Relaxed surfaces of PRhIr (F-43m)

Miller indices refer to the conventional cell with roughly a = 5.5 Å. A slab's termination, or an adsorbate's site, needn't be the most stable one. Unless it was free, the lattice is the bulk crystal's, which may come from another functional.

A (100) slab (12 Ir, 12 P and 12 Rh atoms), relaxed in r2SCAN:
36
Lattice="5.5259 0 0 0 5.5259 0 0 0 30.9177" pbc="T T F"
P 0 0 7.493
Rh 1.457 1.457 8.516
Rh 4.069 4.069 8.516
Ir 4.167 1.359 8.664
Ir 1.359 4.167 8.664
P 2.763 0 9.923
P 0 2.763 9.923
Ir 1.379 1.379 11.286
Ir 4.147 4.147 11.286
Rh 4.147 1.379 11.372
Rh 1.379 4.147 11.372
P 0 0 12.703
P 2.763 2.763 12.697
Rh 1.382 1.382 14.054
Ir 4.143 1.382 14.108
Ir 1.382 4.143 14.108
Rh 4.144 4.144 14.054
P 2.763 0 15.459
P 0 2.763 15.459
Ir 1.381 1.381 16.81
Ir 4.145 4.145 16.81
Rh 4.145 1.381 16.864
Rh 1.381 4.145 16.864
P 0 0 18.221
P 2.763 2.763 18.215
Rh 1.384 1.384 19.546
Rh 4.142 4.142 19.546
Ir 4.142 1.384 19.631
Ir 1.384 4.142 19.631
P 2.763 0 20.995
P 0 2.763 20.995
Ir 1.404 1.404 22.254
Ir 4.122 4.122 22.254
Rh 4.22 1.306 22.402
Rh 1.306 4.22 22.402
P 2.763 2.763 23.425

A (100) slab (12 Ir, 12 P and 12 Rh atoms), relaxed in r2SCAN with the first 12 atoms held:
36
Lattice="5.5259 0 0 0 5.5259 0 0 0 29.5362" pbc="T T F"
Ir 1.381 1.381 12.696
Rh 4.144 1.381 12.696
Rh 1.381 4.144 12.696
Ir 4.144 4.144 12.696
P 0 0 14.077
P 2.763 2.763 14.077
Rh 1.381 1.381 15.459
Ir 4.144 1.381 15.459
Ir 1.381 4.144 15.459
Rh 4.144 4.144 15.459
P 2.763 0 16.84
P 0 2.763 16.84
Rh 3.779 1.016 7.25
Ir 1.061 1.702 7.322
Ir 4.464 3.824 7.322
Rh 1.747 4.51 7.25
P 0 0 8.529
P 2.763 2.763 8.529
Ir 4.135 1.372 9.927
Ir 1.391 4.154 9.927
Rh 1.371 1.392 9.971
Rh 4.155 4.134 9.971
P 2.763 0 11.319
P 0 2.763 11.329
Ir 1.382 1.381 18.231
Rh 4.145 1.382 18.218
Rh 1.381 4.144 18.218
Ir 4.144 4.145 18.231
P 0 0 19.6
P 2.763 2.763 19.6
Rh 1.381 1.382 21.035
Ir 4.144 1.381 21.001
Ir 1.382 4.145 21.001
Rh 4.145 4.144 21.035
P 2.763 0 22.219
P 0 2.763 22.219

A (111) slab (5 Ir, 5 P and 5 Rh atoms), relaxed in r2SCAN with the first 5 atoms held:
15
Lattice="3.9074 0 0 -1.9537 3.3839 0 0 0 28.6967" pbc="T T F"
Ir 1.954 1.128 11.956
Rh 0 2.256 13.551
P 1.954 1.128 14.348
Ir 0 0 15.146
Rh 1.954 1.128 16.741
Rh 1.954 1.128 7.239
P 0 0 7.991
Ir 0 2.256 8.779
Rh 0 0 10.363
P 0 2.256 11.168
P 0 0 17.525
Ir 0 2.256 18.34
Rh 0 0 19.898
P 0 2.256 20.73
Ir 1.954 1.128 21.41

A (110) slab (8 Ir, 8 P and 8 Rh atoms), relaxed in r2SCAN:
24
Lattice="3.9074 0 0 0 5.5259 0 0 0 28.0159" pbc="T T F"
Rh 1.954 1.434 7.181
P 0 5.524 7.206
Ir 1.954 4.201 7.275
Ir 0 1.367 9.115
P 1.954 2.749 9.112
Rh 0 4.135 9.157
Rh 1.954 1.367 11.06
Ir 1.954 4.125 11.077
P 0 5.513 11.084
Ir 0 1.373 13.022
P 1.954 2.755 13.032
Rh 0 4.137 13.034
Rh 1.954 1.374 14.981
Ir 1.954 4.136 14.994
P 0 5.518 14.984
Ir 0 1.362 16.939
P 1.954 2.751 16.932
Rh 0 4.13 16.956
Rh 1.954 1.373 18.858
Ir 1.954 4.13 18.901
P 0 5.512 18.904
Ir 0 1.438 20.741
P 1.954 2.762 20.81
Rh 0 4.197 20.834

A (331) slab (10 Ir, 10 P and 10 Rh atoms), relaxed in r2SCAN with the first 12 atoms held:
30
Lattice="3.9074 0 0 1.9537 8.516 0 0 0 26.3834" pbc="T T F"
Rh 1.954 2.241 10.973
P 3.907 0.896 11.29
Ir 3.907 8.068 11.607
Rh 3.907 5.379 12.241
P 1.954 4.034 12.558
Ir 3.907 2.689 12.875
Rh 0 0 13.509
P 3.907 7.171 13.826
Ir 1.954 5.827 14.143
Rh 1.954 3.137 14.776
P 3.907 1.793 15.093
Ir 1.954 0.448 15.41
Rh 1.953 1.353 7.234
P 3.907 0.016 7.557
Ir 3.907 7.215 7.901
Rh 3.907 4.493 8.428
P 1.953 3.124 8.755
Ir 3.907 1.807 9.083
Rh 1.954 7.619 9.745
P 3.907 6.254 10.017
Ir 1.954 4.919 10.327
Rh 3.907 6.285 16.025
P 1.954 4.941 16.368
Ir 3.907 3.604 16.671
Rh 3.908 0.898 17.277
P 3.908 8.08 17.639
Ir 1.954 6.746 17.878
Rh 1.954 4.097 18.542
P 3.908 2.676 18.831
Ir 1.954 1.405 19.08

A (210) slab (20 Ir, 20 P and 20 Rh atoms), relaxed in r2SCAN:
60
Lattice="5.5259 0 0 0 12.3563 0 0 0 26.6963" pbc="T T F"
Rh 5.442 2.063 7.73
Ir 2.685 8.263 7.749
P 2.766 6.016 7.847
P 0 12.174 7.876
Rh 1.357 4.263 8.404
Rh 4.117 10.401 8.421
Ir 4.144 4.287 8.488
Ir 1.379 10.423 8.493
P 2.786 2.491 9.042
P 0.008 8.662 9.1
Ir 4.151 0.625 9.612
Rh 1.388 0.651 9.578
Ir 1.394 6.82 9.617
Rh 4.143 6.841 9.594
P 0.021 4.968 10.24
P 2.778 11.141 10.246
Ir 1.384 3.072 10.874
Rh 4.15 3.06 10.899
Rh 1.383 9.238 10.933
Ir 4.139 9.251 10.917
P 0.011 1.217 11.491
P 2.771 7.387 11.52
Rh 1.389 5.545 12.106
Ir 4.165 5.549 12.094
Ir 1.397 11.733 12.091
Rh 4.153 11.729 12.11
P 2.77 3.709 12.726
P 0.005 9.884 12.749
Rh 1.392 1.861 13.333
Ir 4.155 1.86 13.336
Ir 1.392 8.025 13.36
Rh 4.155 8.024 13.363
P 2.768 0.002 13.947
P 0.007 6.176 13.97
Ir 1.402 4.336 14.602
Rh 4.152 4.34 14.59
Rh 1.39 10.513 14.587
Ir 4.16 10.508 14.606
P 0.008 2.498 15.176
P 2.774 8.668 15.205
Ir 1.376 0.634 15.779
Rh 4.146 0.647 15.763
Rh 1.388 6.825 15.797
Ir 4.147 6.813 15.822
P 2.784 4.917 16.456
P 0.015 11.101 16.45
Rh 1.38 3.044 17.102
Ir 4.157 3.065 17.079
Rh 4.151 9.234 17.119
Ir 1.388 9.26 17.084
P 2.771 1.223 17.596
P 0.023 7.394 17.654
Ir 1.381 5.598 18.208
Ir 4.142 11.819 18.203
Rh 4.12 5.622 18.292
Rh 1.354 11.841 18.275
P 0.003 3.869 18.849
P 2.763 10.067 18.82
Ir 5.448 1.622 18.947
Rh 2.679 7.822 18.966
